Relaxed structures: In0.1875Al0.8125As0.3125P0.6875/Ge on Ge(110)

Each layer is strained to the substrate's lattice, and an alloy is one quasirandom cell.

Bulk In0.1875Al0.8125As0.3125P0.6875, strained in its (110) plane (13 Al, 5 As, 3 In and 11 P atoms), relaxed in r2SCAN+rVV10:
32
Lattice="7.9903 0 0 0 11.3 0 0 0 7.8739" pbc="T T T"
P 5.885 9.935 0.899
In 0.016 0.015 0.976
Al 3.982 0.029 0.969
P 2.103 4.101 0.983
P 5.886 4.119 0.989
In 0.014 5.535 0.964
Al 3.977 5.563 1.01
P 2.108 9.845 0.993
P 3.994 1.398 2.95
Al 2.027 2.771 2.94
P 3.893 6.955 2.947
In 5.92 8.473 2.942
P 0.002 1.506 3.031
Al 5.962 2.798 2.979
As 0.1 7.071 3.034
Al 2.075 8.503 2.977
Al 0.065 0.079 4.926
Al 3.943 0.07 4.93
As 2.011 4.212 4.93
P 5.971 4.225 4.916
Al 4.02 5.618 4.895
Al 7.957 5.59 4.941
P 2.019 9.948 4.912
As 5.989 10.042 5.008
P 0.008 1.527 6.809
As 7.987 7.161 6.81
P 3.981 1.417 6.888
Al 2.03 2.78 6.908
Al 5.953 2.809 6.863
As 3.994 7.041 6.895
Al 2.034 8.542 6.864
Al 5.956 8.52 6.905

A superlattice of the two layers (26 Al, 10 As, 64 Ge, 6 In and 22 P atoms), relaxed in r2SCAN:
128
Lattice="7.9903 0 0 0 11.3 0 0 0 31.7285" pbc="T T T"
In 0.011 5.508 0.93
P 5.899 9.843 0.899
P 2.089 4.045 0.997
Al 3.975 5.502 1.035
In 0.027 11.244 0.994
Al 3.976 11.222 1.03
P 5.896 4.073 1.058
P 2.099 9.747 1.065
Al 2.022 2.656 2.935
In 5.926 8.354 2.937
P 3.995 1.294 2.997
Al 5.968 2.683 3.005
P 3.893 6.85 2.995
Al 2.072 8.379 3.023
P 0.001 1.399 3.076
As 0.102 6.959 3.07
As 2.013 4.101 4.926
P 5.973 4.118 4.932
Al 4.022 5.504 4.925
P 2.018 9.85 4.932
Al 7.957 5.476 4.966
As 5.987 9.936 5.001
Al 0.063 11.274 4.959
Al 3.943 11.266 4.965
P 0.007 1.417 6.841
As 7.989 7.05 6.835
P 3.984 1.315 6.914
Al 2.029 2.672 6.907
Al 5.957 2.701 6.871
As 3.995 6.936 6.911
Al 2.034 8.433 6.868
Al 5.957 8.414 6.903
P 5.885 9.824 8.772
P 2.101 3.998 8.852
P 5.888 4.018 8.858
In 0.014 5.439 8.874
Al 3.976 5.455 8.89
P 2.109 9.737 8.858
In 0.015 11.202 8.878
Al 3.984 11.217 8.854
P 3.998 1.288 10.829
Al 2.03 2.658 10.796
Al 5.962 2.688 10.828
P 3.89 6.843 10.828
Al 2.079 8.397 10.83
In 5.915 8.365 10.819
P 0.002 1.405 10.93
As 0.102 6.974 10.958
P 5.976 4.113 12.742
P 2.016 9.857 12.731
As 2.011 4.084 12.78
Al 4.018 5.493 12.768
Al 7.961 5.451 12.837
Al 0.065 11.267 12.817
Al 3.942 11.273 12.817
As 5.989 9.944 12.879
P 3.989 1.386 14.748
Al 5.992 2.74 14.704
As 0.004 7.006 14.736
As 3.995 7.022 14.698
Al 1.997 8.472 14.675
P 0.007 1.374 14.751
Al 1.998 2.712 14.798
Al 5.997 8.438 14.787
Ge 3.998 0.071 16.736
Ge 7.988 0.074 16.741
Ge 1.996 4.268 16.712
Ge 5.996 4.261 16.67
Ge 5.994 9.948 16.719
Ge 1.997 9.95 16.658
Ge 0.001 5.682 16.8
Ge 3.996 5.681 16.77
Ge 0.001 1.538 18.715
Ge 3.994 1.534 18.714
Ge 5.991 2.949 18.731
Ge 3.997 7.185 18.713
Ge 7.989 7.189 18.728
Ge 1.998 8.607 18.71
Ge 2 2.95 18.758
Ge 5.992 8.608 18.753
Ge 0 0.108 20.707
Ge 3.995 0.107 20.71
Ge 5.992 4.353 20.736
Ge 0.001 5.768 20.721
Ge 3.994 5.768 20.717
Ge 1.998 9.992 20.73
Ge 1.998 4.353 20.753
Ge 5.992 9.996 20.754
Ge 0.001 1.525 22.706
Ge 3.994 1.522 22.711
Ge 1.999 2.938 22.743
Ge 5.991 2.938 22.737
Ge -0.001 7.176 22.719
Ge 3.995 7.172 22.724
Ge 1.998 8.588 22.74
Ge 5.991 8.587 22.747
Ge 0 0.117 24.705
Ge 3.993 0.12 24.718
Ge 1.996 4.345 24.744
Ge 5.993 4.345 24.747
Ge 0 5.757 24.707
Ge 3.993 5.76 24.724
Ge 1.997 10.002 24.745
Ge 5.992 10.007 24.735
Ge 0 1.516 26.707
Ge 3.992 1.535 26.716
Ge 3.996 7.185 26.713
Ge 7.988 7.168 26.694
Ge 5.997 8.588 26.725
Ge 1.991 2.941 26.752
Ge 5.997 2.939 26.762
Ge 1.991 8.588 26.755
Ge 3.996 0.122 28.703
Ge 7.986 0.115 28.707
Ge 2.005 4.38 28.741
Ge 3.996 5.789 28.713
Ge 7.986 5.785 28.7
Ge 5.981 10.003 28.72
Ge 5.981 4.365 28.77
Ge 2.007 10.006 28.768
Ge 0.006 1.533 30.686
Ge 2.04 2.877 30.68
Ge 5.944 2.871 30.736
Ge 7.986 7.182 30.692
Ge 2.042 8.528 30.749
Ge 5.945 8.533 30.68
Ge 3.981 1.405 30.769
Ge 3.997 7.046 30.801
